Relaxed crystal structures

Sc2IrAl (F-43m), relaxed in r2SCAN:
{"group": "F-43m", "cell": {"a": 6.462}, "sites": [["Sc", "4a", 0, 0, 0], ["Sc", "4c", 0.25, 0.25, 0.25], ["Ir", "4b", 0.5, 0.5, 0.5], ["Al", "4d", 0.75, 0.75, 0.75]]}

LiSc2Cu (F-43m), relaxed in r2SCAN:
{"group": "F-43m", "cell": {"a": 6.53}, "sites": [["Sc", "4a", 0, 0, 0], ["Sc", "4c", 0.25, 0.25, 0.25], ["Cu", "4b", 0.5, 0.5, 0.5], ["Li", "4d", 0.75, 0.75, 0.75]]}

Sc2RuSn (F-43m), relaxed in r2SCAN:
{"group": "F-43m", "cell": {"a": 6.636}, "sites": [["Sc", "4a", 0, 0, 0], ["Sc", "4c", 0.25, 0.25, 0.25], ["Ru", "4b", 0.5, 0.5, 0.5], ["Sn", "4d", 0.75, 0.75, 0.75]]}

LiSc2Au (F-43m), relaxed in r2SCAN:
{"group": "F-43m", "cell": {"a": 6.603}, "sites": [["Sc", "4a", 0, 0, 0], ["Sc", "4c", 0.25, 0.25, 0.25], ["Au", "4b", 0.5, 0.5, 0.5], ["Li", "4d", 0.75, 0.75, 0.75]]}

Sc2MgNi (F-43m), relaxed in r2SCAN:
{"group": "F-43m", "cell": {"a": 6.604}, "sites": [["Sc", "4a", 0, 0, 0], ["Sc", "4c", 0.25, 0.25, 0.25], ["Ni", "4b", 0.5, 0.5, 0.5], ["Mg", "4d", 0.75, 0.75, 0.75]]}

Sc2SeS (R3m), relaxed in PBEsol:
{"group": "R3m", "cell": {"a": 3.635, "c": 19.214}, "sites": [["Sc", "3a", 0, 0, 0], ["Sc", "3a", 0, 0, 0.1854], ["Se", "3a", 0, 0, 0.4246], ["S", "3a", 0, 0, 0.5944]]}

Sc2OS (R3m), relaxed in r2SCAN:
{"group": "R3m", "cell": {"a": 3.362, "c": 17.524}, "sites": [["Sc", "3a", 0, 0, 0], ["Sc", "3a", 0, 0, 0.1971], ["S", "3a", 0, 0, 0.4317], ["O", "3a", 0, 0, 0.6081]]}

LiSc2Ag (F-43m), relaxed in r2SCAN:
{"group": "F-43m", "cell": {"a": 6.731}, "sites": [["Sc", "4a", 0, 0, 0], ["Sc", "4c", 0.25, 0.25, 0.25], ["Ag", "4b", 0.5, 0.5, 0.5], ["Li", "4d", 0.75, 0.75, 0.75]]}
